Relaxed structures from a DFT study of interstitial Na at the C core of the basal 90° Shockley partial in SiC (P63mc)

They can include metastable forms and reference structures, such as a clean host or a free molecule. Learned potentials proposed many of the starting structures, and made any amorphous part.

The defect in the dipole's cell (C448NaSi448, charge -1), relaxed in r2SCAN:
897
Lattice="19.5527 -20.1928 -1.5565 17.7566 20.1928 1.5522 0 0 12.3107" pbc="T T T"
Si 8.965 -2.406 -0.175
C 8.885 -5.503 -0.054
C 17.568 -17.964 -0.009
Si 19.36 -17.342 -0.003
C 19.448 -15.448 -0.004
Si 15.936 -14.792 -0.008
Si 21.238 -14.825 -0.003
C 15.968 -12.902 -0.009
C 21.28 -12.922 -0.007
Si 14.204 -12.269 -0.011
Si 19.509 -12.287 -0.008
Si 24.85 -12.314 -0.012
C 14.203 -10.397 -0.013
C 19.519 -10.396 -0.01
C 24.864 -10.401 -0.01
Si 12.427 -9.781 -0.014
Si 17.741 -9.763 -0.012
Si 23.082 -9.758 -0.01
Si 28.431 -9.765 -0.012
C 12.409 -7.909 -0.019
C 17.721 -7.872 -0.015
C 23.076 -7.847 -0.01
C 28.439 -7.834 -0.006
Si 8.881 -7.349 -0.029
Si 14.169 -7.275 -0.016
Si 19.49 -7.241 -0.013
Si 24.857 -7.201 -0.008
Si 30.231 -7.208 -0.014
C 14.131 -5.4 -0.017
C 19.442 -5.352 -0.015
C 24.831 -5.289 -0.004
C 30.255 -5.291 -0.019
Si 10.643 -4.881 -0.02
Si 5.395 -4.818 -0.013
Si 15.876 -4.746 -0.015
Si 21.206 -4.708 -0.014
Si 32.074 -4.691 -0.009
Si 26.618 -4.62 0.031
C 10.654 -3.053 -0.018
C 5.462 -2.937 -0.008
C 15.785 -2.856 -0.014
C 21.1 -2.813 -0.019
C 32.153 -2.785 -0.013
Si 13.996 -2.251 -0.014
Si 3.765 -2.244 0.019
Si 19.283 -2.198 -0.019
Si 24.648 -2.117 0.01
Si 30.368 -2.108 -0.027
C 13.819 -0.362 -0.006
C 19.097 -0.312 -0.025
C 35.986 -0.304 -0.003
Si 12.013 0.225 0.031
C 26.566 -2.686 0.091
C 4.015 -0.349 0.082
Si 5.894 0.237 0.15
Si 27.173 0.54 0.37
Si 9.38 0.158 1.121
C 8.053 -3.027 1.374
Si 25.085 0.536 1.402
C 8.986 2.079 1.435
C 20.217 -17.982 1.54
Si 22.028 -17.367 1.546
C 22.113 -15.468 1.538
C 16.802 -15.43 1.531
Si 23.915 -14.857 1.534
Si 18.58 -14.807 1.533
C 13.325 -12.878 1.529
C 18.62 -12.911 1.531
C 23.95 -12.942 1.529
Si 16.854 -12.278 1.529
Si 22.176 -12.298 1.531
C 11.548 -10.403 1.527
C 16.858 -10.396 1.526
C 22.189 -10.396 1.53
C 27.538 -10.412 1.527
Si 9.771 -9.799 1.527
Si 15.082 -9.771 1.526
Si 20.407 -9.763 1.529
Si 25.759 -9.759 1.529
C 9.762 -7.937 1.517
C 15.063 -7.89 1.521
C 20.392 -7.863 1.527
C 25.761 -7.835 1.531
Si 11.527 -7.312 1.528
Si 16.825 -7.255 1.524
Si 22.167 -7.228 1.528
Si 27.547 -7.191 1.537
C 6.246 -5.46 1.522
C 11.507 -5.454 1.529
C 16.78 -5.373 1.521
C 22.122 -5.333 1.528
C 27.555 -5.271 1.548
Si 8.021 -4.873 1.467
Si 13.242 -4.78 1.524
Si 18.534 -4.728 1.523
Si 23.894 -4.678 1.532
Si 29.381 -4.658 1.534
C 2.857 -2.879 1.544
C 13.179 -2.892 1.529
C 18.436 -2.836 1.52
C 23.783 -2.783 1.533
C 29.45 -2.76 1.535
Si 6.347 -2.369 1.531
Si 11.4 -2.303 1.519
Si 16.639 -2.218 1.52
Si 21.948 -2.176 1.527
Si 33.106 -2.174 1.531
C 1.301 -0.319 1.55
C 16.48 -0.33 1.509
C 21.71 -0.294 1.524
C 33.346 -0.28 1.504
Si 14.691 0.29 1.505
Si 19.914 0.327 1.528
Si 35.145 0.337 1.528
Si 29.921 0.396 1.526
C 14.42 2.184 1.524
C 19.738 2.22 1.534
C 24.915 2.388 1.55
Si 10.789 2.756 1.505
Si 16.18 2.828 1.53
Si 21.478 2.866 1.535
Si 31.854 2.897 1.547
C 5.24 4.698 1.546
C 10.695 4.659 1.532
C 16.083 4.719 1.536
C 21.404 4.75 1.543
C 31.918 4.783 1.546
Si 7.053 5.301 1.522
Si 12.479 5.316 1.537
Si 17.849 5.358 1.538
Si 28.427 5.464 1.549
C 7.075 7.226 1.535
C 12.446 7.228 1.541
C 17.804 7.253 1.542
C 23.121 7.284 1.548
C 28.427 7.327 1.544
Si 10.654 7.85 1.54
Si 16.017 7.871 1.541
Si 21.344 7.888 1.545
Si 26.652 7.921 1.55
C 10.656 9.77 1.545
C 16.006 9.765 1.544
C 21.327 9.764 1.545
C 26.643 9.779 1.541
Si 14.228 10.401 1.545
Si 19.556 10.395 1.545
Si 24.867 10.385 1.543
C 24.863 12.25 1.54
C 14.246 12.307 1.549
C 19.565 12.284 1.548
Si 16.034 12.928 1.549
Si 21.341 12.896 1.546
C 21.375 14.774 1.549
Si 27.66 -2.093 1.608
C 11.21 -0.407 1.561
Si 3.099 0.301 1.564
C 3.33 2.194 1.557
C 30.08 2.29 1.56
Si 5.163 2.797 1.554
Si 26.665 2.995 1.601
C 26.668 4.85 1.574
Si 23.152 5.406 1.55
C 16.084 14.821 1.553
Si 17.878 15.447 1.554
C 17.981 17.342 1.56
Si 16.238 17.993 1.556
C 28.153 -0.239 1.739
C 6.701 -0.534 1.757
C 8.203 -0.523 2.462
Si 8.78 -2.335 2.928
C 8.871 -5.469 3.029
Si 10.611 -4.802 3.05
C 10.558 -2.916 3.04
Si 24.688 -2.121 3.042
C 13.939 -0.375 3.033
C 24.421 -0.237 2.998
C 30.812 -0.249 3.017
Si 22.566 0.359 3.044
Si 7.911 2.7 3.007
C 7.951 4.631 3.039
C 17.565 -17.964 3.071
Si 19.357 -17.342 3.076
C 19.446 -15.448 3.073
Si 15.946 -14.778 3.07
Si 21.237 -14.825 3.074
C 15.974 -12.894 3.069
C 21.279 -12.922 3.07
Si 14.206 -12.27 3.069
Si 19.509 -12.288 3.07
Si 24.853 -12.317 3.065
C 14.205 -10.398 3.066
C 19.519 -10.396 3.068
C 24.865 -10.403 3.068
Si 12.429 -9.783 3.066
Si 17.74 -9.765 3.067
Si 23.083 -9.759 3.068
Si 28.431 -9.764 3.068
C 12.416 -7.915 3.062
C 17.72 -7.874 3.065
C 23.076 -7.848 3.068
C 28.439 -7.834 3.076
Si 8.879 -7.326 3.051
Si 14.173 -7.276 3.06
Si 19.489 -7.242 3.066
Si 24.858 -7.203 3.069
Si 30.231 -7.209 3.078
C 14.14 -5.405 3.055
C 19.44 -5.354 3.065
C 24.833 -5.292 3.068
C 30.257 -5.291 3.086
Si 5.391 -4.824 3.069
Si 15.885 -4.75 3.061
Si 21.204 -4.71 3.066
Si 32.081 -4.699 3.077
Si 26.621 -4.623 3.076
C 5.455 -2.954 3.071
C 15.81 -2.864 3.059
C 21.093 -2.818 3.065
C 32.174 -2.803 3.082
C 26.574 -2.69 3.079
Si 3.75 -2.254 3.08
Si 14.028 -2.263 3.066
Si 19.278 -2.201 3.065
Si 30.407 -2.112 3.072
C 3.893 -0.355 3.093
C 19.075 -0.317 3.062
C 35.979 -0.303 3.08
Si 5.672 0.234 3.111
Si 12.179 0.173 3.087
Si 0.48 0.319 3.1
Si 17.28 0.309 3.067
Si 32.554 0.362 3.056
C 6.035 2.123 3.075
C 11.732 2.13 3.069
C 17.087 2.204 3.07
C 22.363 2.247 3.077
C 32.704 2.257 3.08
C 27.527 2.38 3.148
Si 13.493 2.798 3.074
Si 18.838 2.843 3.072
Si 24.076 2.931 3.099
Si 34.478 2.872 3.081
Si 29.276 3.003 3.094
C 13.399 4.695 3.075
C 18.751 4.731 3.077
C 24.035 4.802 3.1
C 29.3 4.855 3.084
Si 9.758 5.271 3.065
Si 15.173 5.342 3.078
Si 20.508 5.374 3.081
Si 25.786 5.449 3.108
Si 31.069 5.442 3.084
C 9.757 7.203 3.077
C 15.129 7.244 3.081
C 20.467 7.263 3.083
C 25.772 7.314 3.092
Si 7.976 7.857 3.076
Si 13.337 7.86 3.081
Si 18.686 7.878 3.082
Si 23.996 7.907 3.087
Si 29.31 7.927 3.083
C 13.331 9.767 3.084
C 18.671 9.764 3.084
C 23.982 9.771 3.083
Si 11.551 10.416 3.084
Si 16.897 10.398 3.084
Si 22.21 10.391 3.083
C 11.564 12.341 3.087
C 16.912 12.296 3.087
C 22.211 12.268 3.084
Si 13.361 12.949 3.086
Si 18.692 12.915 3.087
Si 23.986 12.869 3.079
C 13.403 14.849 3.088
C 18.738 14.804 3.091
Si 20.523 15.422 3.089
Si 15.212 15.465 3.091
C 15.313 17.364 3.093
Si 18.886 17.976 3.098
Na 9.947 0.645 3.389
Si 27.875 0.567 3.443
C 8.014 -2.987 4.51
Si 29.965 0.543 4.474
C 20.217 -17.98 4.615
Si 22.027 -17.365 4.622
C 22.113 -15.467 4.612
C 16.8 -15.432 4.61
Si 23.916 -14.856 4.609
Si 18.579 -14.809 4.612
C 13.321 -12.884 4.608
C 18.62 -12.912 4.609
C 23.951 -12.942 4.605
Si 16.854 -12.277 4.609
Si 22.176 -12.298 4.608
C 11.548 -10.403 4.604
C 16.858 -10.395 4.607
C 22.189 -10.396 4.607
C 27.537 -10.412 4.604
Si 9.772 -9.796 4.601
Si 15.082 -9.768 4.605
Si 20.408 -9.762 4.606
Si 25.759 -9.757 4.607
C 9.763 -7.934 4.588
C 15.062 -7.886 4.602
C 20.394 -7.861 4.605
C 25.759 -7.833 4.609
Si 11.523 -7.297 4.591
Si 16.824 -7.254 4.604
Si 22.17 -7.225 4.606
Si 27.542 -7.182 4.615
C 6.243 -5.46 4.604
C 11.503 -5.433 4.581
C 16.778 -5.372 4.604
C 22.129 -5.327 4.606
C 27.533 -5.247 4.626
Si 8.006 -4.844 4.564
Si 13.252 -4.782 4.594
Si 18.531 -4.727 4.605
Si 23.905 -4.671 4.605
Si 29.335 -4.607 4.611
C 2.868 -2.87 4.63
C 13.198 -2.925 4.588
C 18.429 -2.836 4.606
C 23.817 -2.768 4.597
C 29.333 -2.632 4.607
Si 6.314 -2.319 4.613
Si 11.428 -2.266 4.581
Si 16.63 -2.219 4.608
Si 21.959 -2.174 4.598
Si 33.117 -2.175 4.613
C 11.467 -0.486 4.573
C 1.328 -0.32 4.648
C 16.456 -0.332 4.615
C 21.71 -0.294 4.574
C 33.348 -0.282 4.611
Si 8.043 0.18 4.568
Si 14.65 0.279 4.63
Si 19.91 0.327 4.594
Si 35.145 0.337 4.623
Si 25.125 0.387 4.598
C 8.726 2.092 4.574
C 3.35 2.181 4.645
C 14.418 2.178 4.613
C 19.732 2.22 4.61
C 24.963 2.285 4.631
C 30.139 2.393 4.623
Si 10.743 2.724 4.639
Si 5.188 2.767 4.648
Si 16.177 2.822 4.613
Si 21.471 2.866 4.613
Si 31.888 2.94 4.62
C 10.663 4.634 4.613
C 5.25 4.679 4.628
C 16.084 4.715 4.616
C 21.4 4.751 4.619
C 26.665 4.837 4.65
C 31.938 4.812 4.621
Si 7.061 5.285 4.604
Si 12.469 5.301 4.615
Si 17.849 5.356 4.617
Si 23.145 5.419 4.627
Si 28.427 5.453 4.632
C 7.078 7.217 4.612
C 12.439 7.219 4.618
C 17.804 7.252 4.62
C 23.117 7.292 4.625
C 28.426 7.321 4.624
Si 10.652 7.85 4.617
Si 16.018 7.871 4.62
Si 21.342 7.891 4.623
Si 26.652 7.921 4.628
C 10.656 9.77 4.621
C 16.006 9.766 4.623
C 21.326 9.767 4.622
C 26.643 9.78 4.619
Si 14.228 10.403 4.623
Si 19.555 10.395 4.623
Si 24.868 10.39 4.62
C 14.245 12.31 4.625
C 19.563 12.283 4.626
C 24.864 12.258 4.617
Si 16.034 12.929 4.626
Si 21.339 12.895 4.624
C 16.084 14.823 4.629
C 21.371 14.772 4.626
Si 17.88 15.449 4.631
C 17.984 17.346 4.639
Si 16.237 17.993 4.635
Si 27.381 -2.065 4.674
C 6.342 -0.434 4.66
Si 3.149 0.288 4.677
Si 26.671 2.976 4.675
C 26.899 -0.233 4.799
C 8.837 -0.553 5.919
Si 8.86 -2.338 6.039
C 17.569 -17.964 6.146
Si 15.936 -14.791 6.147
C 15.967 -12.901 6.146
C 21.28 -12.922 6.148
Si 14.203 -12.267 6.145
Si 19.51 -12.287 6.147
Si 24.85 -12.312 6.143
C 14.202 -10.395 6.143
C 19.519 -10.396 6.145
C 24.863 -10.4 6.145
Si 12.426 -9.777 6.141
Si 17.741 -9.763 6.144
Si 23.082 -9.758 6.146
Si 28.431 -9.764 6.143
C 12.408 -7.904 6.135
C 17.722 -7.872 6.143
C 23.076 -7.847 6.146
C 28.439 -7.834 6.149
Si 8.881 -7.332 6.123
Si 14.169 -7.272 6.141
Si 19.49 -7.241 6.144
Si 24.857 -7.201 6.148
Si 30.231 -7.208 6.141
C 8.88 -5.484 6.099
C 14.13 -5.401 6.141
C 19.441 -5.352 6.144
C 30.255 -5.291 6.137
Si 5.395 -4.817 6.148
Si 10.626 -4.817 6.119
Si 15.873 -4.743 6.141
Si 21.205 -4.707 6.144
Si 32.074 -4.691 6.147
C 10.603 -2.967 6.107
C 15.783 -2.854 6.144
C 21.098 -2.812 6.14
C 32.154 -2.785 6.142
Si 13.989 -2.241 6.135
Si 19.278 -2.198 6.144
Si 30.369 -2.108 6.128
C 19.082 -0.313 6.147
C 24.243 -0.262 6.101
C 30.634 -0.215 6.081
Si 11.98 0.218 6.122
Si 22.501 0.35 6.124
Si 32.487 0.373 6.128
C 22.354 2.246 6.147
Si 7.934 2.725 6.148
Si 13.479 2.787 6.15
C 7.951 4.652 6.149
Si 19.361 -17.342 6.153
C 19.449 -15.449 6.151
Si 21.239 -14.826 6.152
C 24.83 -5.288 6.151
Si 26.618 -4.62 6.187
C 5.461 -2.937 6.161
C 26.566 -2.685 6.246
Si 3.763 -2.243 6.183
Si 24.647 -2.117 6.165
C 13.827 -0.355 6.179
C 35.992 -0.305 6.156
Si 0.479 0.32 6.176
Si 17.27 0.309 6.159
C 6.078 2.124 6.209
C 11.704 2.136 6.154
C 17.084 2.204 6.155
C 32.692 2.258 6.158
C 27.517 2.357 6.226
Si 18.836 2.841 6.153
Si 24.071 2.936 6.152
Si 34.474 2.869 6.162
Si 29.268 2.951 6.177
C 13.393 4.689 6.153
C 18.75 4.729 6.157
C 24.033 4.804 6.158
C 29.293 4.824 6.17
Si 9.757 5.282 6.157
Si 15.168 5.337 6.153
Si 20.507 5.373 6.159
Si 25.785 5.447 6.181
Si 31.062 5.431 6.162
C 9.758 7.211 6.156
C 15.128 7.241 6.157
C 20.466 7.262 6.161
C 25.771 7.313 6.168
Si 7.975 7.859 6.154
Si 13.337 7.859 6.157
Si 18.686 7.878 6.16
Si 23.995 7.907 6.164
Si 29.31 7.929 6.161
C 13.333 9.765 6.16
C 18.67 9.764 6.162
C 23.983 9.772 6.16
Si 11.553 10.411 6.161
Si 16.896 10.398 6.162
Si 22.21 10.392 6.161
C 11.57 12.33 6.165
C 16.912 12.296 6.165
C 22.211 12.269 6.162
Si 13.364 12.946 6.167
Si 18.693 12.917 6.165
Si 23.986 12.871 6.158
C 13.409 14.846 6.17
C 18.74 14.806 6.169
Si 20.527 15.427 6.17
Si 15.216 15.464 6.17
C 15.321 17.362 6.174
Si 18.893 17.977 6.182
C 3.994 -0.352 6.252
Si 5.884 0.213 6.322
Si 27.173 0.54 6.524
Si 9.319 0.209 7.438
Si 8.013 -4.889 7.636
C 8.033 -3.069 7.577
Si 25.086 0.536 7.556
C 8.96 2.117 7.625
C 20.217 -17.98 7.697
Si 22.028 -17.364 7.704
C 22.112 -15.466 7.694
C 16.801 -15.43 7.686
Si 23.915 -14.855 7.688
Si 18.58 -14.806 7.687
C 13.325 -12.877 7.684
C 18.62 -12.911 7.685
C 23.95 -12.941 7.684
Si 16.854 -12.277 7.684
Si 22.176 -12.297 7.686
C 11.547 -10.403 7.681
C 16.858 -10.395 7.682
C 22.189 -10.396 7.685
C 27.538 -10.41 7.683
Si 9.771 -9.797 7.679
Si 15.082 -9.769 7.681
Si 20.407 -9.762 7.684
Si 25.759 -9.757 7.684
C 9.761 -7.934 7.668
C 15.062 -7.889 7.678
C 20.392 -7.863 7.683
C 25.761 -7.834 7.686
Si 11.521 -7.299 7.673
Si 16.823 -7.252 7.68
Si 22.167 -7.227 7.684
Si 27.547 -7.191 7.692
C 6.239 -5.47 7.683
C 11.495 -5.435 7.668
C 16.775 -5.369 7.68
C 22.122 -5.333 7.684
C 27.555 -5.27 7.703
Si 13.232 -4.767 7.671
Si 18.529 -4.725 7.681
Si 23.894 -4.678 7.688
Si 29.381 -4.658 7.69
C 2.863 -2.877 7.712
C 13.152 -2.881 7.675
C 18.423 -2.833 7.682
C 23.783 -2.783 7.689
C 29.451 -2.76 7.69
Si 6.353 -2.371 7.712
Si 11.366 -2.275 7.651
Si 16.617 -2.213 7.684
Si 21.948 -2.176 7.684
Si 33.106 -2.174 7.686
C 11.134 -0.397 7.698
C 1.313 -0.32 7.72
C 16.423 -0.328 7.705
C 21.71 -0.293 7.681
C 33.347 -0.28 7.659
Si 3.118 0.297 7.743
Si 14.594 0.283 7.719
Si 19.913 0.328 7.688
Si 35.147 0.336 7.684
Si 29.921 0.396 7.681
C 3.335 2.191 7.722
C 14.4 2.181 7.7
C 19.738 2.221 7.69
C 30.08 2.29 7.715
C 24.916 2.388 7.704
Si 5.168 2.785 7.721
Si 10.751 2.752 7.681
Si 16.166 2.821 7.693
Si 21.478 2.866 7.691
Si 31.854 2.897 7.702
C 5.242 4.692 7.705
C 10.691 4.663 7.691
C 16.077 4.714 7.694
C 21.404 4.751 7.698
C 26.668 4.85 7.729
C 31.918 4.783 7.7
Si 7.051 5.309 7.682
Si 12.473 5.313 7.692
Si 17.845 5.355 7.695
Si 23.152 5.406 7.705
Si 28.427 5.464 7.704
C 7.073 7.231 7.692
C 12.445 7.227 7.696
C 17.801 7.251 7.698
C 23.121 7.284 7.703
C 28.426 7.328 7.699
Si 10.655 7.851 7.696
Si 16.015 7.869 7.698
Si 21.344 7.888 7.7
Si 26.652 7.923 7.704
C 10.656 9.771 7.7
C 16.005 9.764 7.7
C 21.327 9.764 7.699
C 26.643 9.782 7.695
Si 14.227 10.4 7.701
Si 19.556 10.395 7.7
Si 24.867 10.39 7.697
C 14.246 12.307 7.704
C 19.564 12.284 7.703
C 24.863 12.256 7.694
Si 16.034 12.928 7.705
Si 21.34 12.897 7.702
C 16.085 14.822 7.708
C 21.374 14.776 7.706
Si 17.881 15.447 7.71
C 17.987 17.343 7.718
Si 16.242 17.993 7.713
Si 27.66 -2.093 7.763
Si 26.665 2.995 7.756
C 28.153 -0.239 7.894
C 6.696 -0.539 7.97
C 8.236 -0.531 8.728
Si 8.783 -2.359 9.086
C 17.563 -17.963 9.225
Si 19.354 -17.339 9.231
C 19.445 -15.446 9.228
Si 15.946 -14.778 9.225
Si 21.235 -14.822 9.229
C 15.974 -12.893 9.224
C 21.278 -12.92 9.225
Si 14.206 -12.27 9.224
Si 19.508 -12.287 9.225
Si 24.852 -12.314 9.221
C 14.203 -10.398 9.221
C 19.518 -10.395 9.223
C 24.865 -10.401 9.223
Si 12.428 -9.782 9.217
Si 17.739 -9.764 9.222
Si 23.083 -9.758 9.223
Si 28.431 -9.763 9.224
C 12.413 -7.913 9.208
C 17.72 -7.872 9.22
C 23.076 -7.847 9.223
C 28.439 -7.833 9.232
Si 8.881 -7.34 9.208
Si 14.169 -7.273 9.212
Si 19.489 -7.241 9.221
Si 24.858 -7.202 9.224
Si 30.231 -7.208 9.233
C 8.874 -5.49 9.19
C 14.129 -5.397 9.208
C 19.439 -5.353 9.221
C 24.834 -5.292 9.224
C 30.257 -5.291 9.241
Si 5.395 -4.824 9.232
Si 10.608 -4.817 9.198
Si 15.871 -4.741 9.216
Si 21.203 -4.709 9.222
Si 32.081 -4.699 9.232
Si 26.622 -4.623 9.231
C 10.561 -2.926 9.2
C 15.772 -2.849 9.218
C 21.09 -2.817 9.221
C 32.173 -2.803 9.237
C 26.575 -2.69 9.234
Si 13.973 -2.242 9.217
Si 19.273 -2.199 9.22
Si 24.69 -2.121 9.197
Si 30.406 -2.112 9.227
C 19.07 -0.314 9.219
C 35.979 -0.303 9.237
C 24.425 -0.237 9.152
C 30.812 -0.249 9.172
Si 17.271 0.312 9.226
Si 22.571 0.361 9.197
Si 32.553 0.362 9.21
C 6.056 2.126 9.247
C 11.672 2.124 9.24
C 17.088 2.206 9.227
C 22.365 2.247 9.231
C 32.703 2.257 9.234
Si 7.938 2.722 9.158
Si 13.463 2.78 9.235
Si 18.838 2.844 9.227
Si 34.478 2.873 9.236
Si 29.276 3.003 9.249
C 7.949 4.647 9.202
C 13.383 4.682 9.232
C 18.75 4.732 9.232
C 29.3 4.855 9.239
Si 9.758 5.277 9.226
Si 15.162 5.334 9.234
Si 20.507 5.375 9.236
Si 31.069 5.442 9.239
C 9.757 7.208 9.234
C 15.124 7.239 9.236
C 20.466 7.263 9.238
C 25.772 7.315 9.247
Si 7.976 7.861 9.233
Si 13.334 7.858 9.237
Si 18.685 7.878 9.237
Si 23.996 7.907 9.241
Si 29.31 7.927 9.238
C 13.33 9.766 9.24
C 18.67 9.764 9.239
C 23.982 9.772 9.236
Si 11.551 10.416 9.239
Si 16.896 10.398 9.239
Si 22.209 10.389 9.238
C 11.564 12.341 9.243
C 16.912 12.295 9.243
C 22.208 12.265 9.24
Si 13.361 12.949 9.242
Si 18.693 12.916 9.243
Si 23.982 12.864 9.235
C 13.403 14.85 9.243
C 18.74 14.804 9.248
Si 20.525 15.423 9.249
Si 15.212 15.465 9.246
C 15.314 17.364 9.249
C 5.466 -2.951 9.252
Si 3.763 -2.253 9.251
C 3.94 -0.354 9.285
C 13.713 -0.36 9.27
Si 5.738 0.23 9.34
Si 11.824 0.22 9.289
Si 0.48 0.32 9.258
C 27.527 2.38 9.303
Si 24.078 2.932 9.254
C 24.036 4.803 9.255
Si 25.786 5.449 9.262
Si 18.891 17.976 9.26
Si 27.875 0.567 9.598
Si 8.301 0.204 10.483
Si 29.965 0.543 10.629
C 9.764 -7.945 10.745
Si 11.525 -7.313 10.743
C 11.503 -5.451 10.732
Si 8.012 -4.873 10.722
Si 13.245 -4.79 10.749
C 8.038 -3.018 10.674
C 21.717 -0.293 10.725
Si 19.921 0.329 10.742
C 8.787 2.077 10.689
C 20.214 -17.978 10.768
Si 22.022 -17.358 10.774
C 22.11 -15.463 10.766
C 16.799 -15.432 10.765
Si 23.913 -14.85 10.762
Si 18.579 -14.808 10.768
C 13.322 -12.885 10.763
C 18.619 -12.911 10.765
C 23.949 -12.939 10.76
Si 16.854 -12.277 10.764
Si 22.175 -12.296 10.763
C 11.55 -10.404 10.758
C 16.857 -10.395 10.761
C 22.189 -10.395 10.762
C 27.537 -10.412 10.76
Si 9.773 -9.804 10.757
Si 15.081 -9.767 10.759
Si 20.408 -9.761 10.761
Si 25.759 -9.757 10.762
C 15.06 -7.885 10.755
C 20.394 -7.861 10.76
C 25.759 -7.833 10.764
Si 16.822 -7.252 10.757
Si 22.17 -7.225 10.761
Si 27.542 -7.182 10.77
C 6.246 -5.469 10.762
C 16.773 -5.369 10.755
C 22.13 -5.327 10.76
C 27.533 -5.247 10.782
Si 18.528 -4.725 10.758
Si 23.906 -4.671 10.76
Si 29.335 -4.607 10.766
C 2.865 -2.871 10.787
C 13.182 -2.911 10.753
C 18.421 -2.833 10.758
C 23.818 -2.768 10.751
C 29.333 -2.632 10.762
Si 11.409 -2.362 10.764
Si 6.356 -2.307 10.784
Si 16.618 -2.215 10.756
Si 21.962 -2.174 10.751
Si 33.116 -2.175 10.767
Si 27.382 -2.065 10.829
C 1.331 -0.319 10.804
C 16.431 -0.328 10.759
C 33.345 -0.282 10.765
Si 3.152 0.295 10.835
Si 14.615 0.287 10.764
Si 35.14 0.338 10.776
Si 25.127 0.387 10.753
C 3.352 2.188 10.803
C 14.416 2.183 10.763
C 19.737 2.221 10.762
C 24.963 2.286 10.786
C 30.138 2.393 10.778
Si 10.689 2.677 10.754
Si 5.193 2.779 10.801
Si 16.177 2.825 10.764
Si 21.474 2.867 10.767
Si 31.888 2.94 10.775
Si 26.672 2.977 10.83
C 10.656 4.618 10.768
C 5.249 4.687 10.784
C 16.081 4.716 10.77
C 21.402 4.752 10.774
C 26.665 4.837 10.805
C 31.938 4.812 10.776
Si 7.06 5.292 10.759
Si 12.455 5.292 10.769
Si 17.848 5.357 10.771
Si 23.146 5.419 10.781
Si 28.427 5.453 10.788
C 7.077 7.221 10.769
C 12.436 7.215 10.773
C 17.803 7.252 10.775
C 23.118 7.292 10.78
C 28.427 7.32 10.779
Si 10.652 7.851 10.773
Si 16.016 7.869 10.774
Si 21.342 7.891 10.777
Si 26.653 7.92 10.782
C 10.656 9.771 10.777
C 16.006 9.765 10.777
C 21.325 9.766 10.777
C 26.644 9.778 10.773
Si 14.228 10.403 10.778
Si 19.555 10.395 10.778
Si 24.867 10.386 10.775
C 14.245 12.31 10.781
C 19.564 12.283 10.781
C 24.863 12.252 10.773
Si 16.034 12.929 10.781
Si 21.339 12.895 10.78
C 16.084 14.823 10.785
C 21.373 14.772 10.785
Si 17.879 15.448 10.787
C 17.983 17.346 10.796
Si 16.236 17.994 10.791
C 6.557 -0.409 10.89
C 11.031 -0.531 10.956
C 26.9 -0.233 10.955
C 9.487 -0.572 11.648
C 30.633 -0.215 12.236
C 24.244 -0.262 12.256
Si 0.47 0.322 12.325
Si 17.294 0.313 12.286
Si 22.503 0.35 12.279
Si 32.485 0.373 12.283
C 11.71 2.123 12.282
C 17.093 2.207 12.3
C 22.355 2.246 12.302
C 32.691 2.258 12.314
Si 7.952 2.717 12.273
Si 13.486 2.794 12.294
Si 18.843 2.843 12.304
Si 24.072 2.936 12.308
Si 34.473 2.87 12.318
Si 29.268 2.951 12.332
C 7.956 4.642 12.297
C 13.391 4.69 12.307
C 18.752 4.732 12.31
C 24.033 4.805 12.313
C 29.293 4.824 12.325
Si 9.76 5.278 12.304
Si 15.168 5.339 12.307
Si 20.509 5.374 12.313
Si 25.786 5.447 12.336
Si 31.062 5.43 12.317
C 9.758 7.208 12.311
C 15.127 7.241 12.312
C 20.467 7.262 12.316
C 25.772 7.313 12.323
Si 7.976 7.859 12.309
Si 13.336 7.858 12.311
Si 18.686 7.878 12.315
Si 23.996 7.905 12.319
Si 29.311 7.927 12.315
C 13.332 9.764 12.315
C 18.671 9.764 12.317
C 23.982 9.77 12.315
Si 11.553 10.411 12.317
Si 16.896 10.398 12.317
Si 22.209 10.389 12.316
C 11.57 12.33 12.321
C 16.912 12.296 12.32
C 22.211 12.266 12.318
Si 13.364 12.946 12.322
Si 18.693 12.916 12.32
Si 23.986 12.863 12.313
C 13.408 14.846 12.325
C 18.739 14.805 12.325
Si 20.525 15.426 12.326
Si 15.214 15.464 12.325
C 15.319 17.362 12.329
Si 18.892 17.977 12.338
C 6.086 2.138 12.36
C 27.517 2.357 12.382
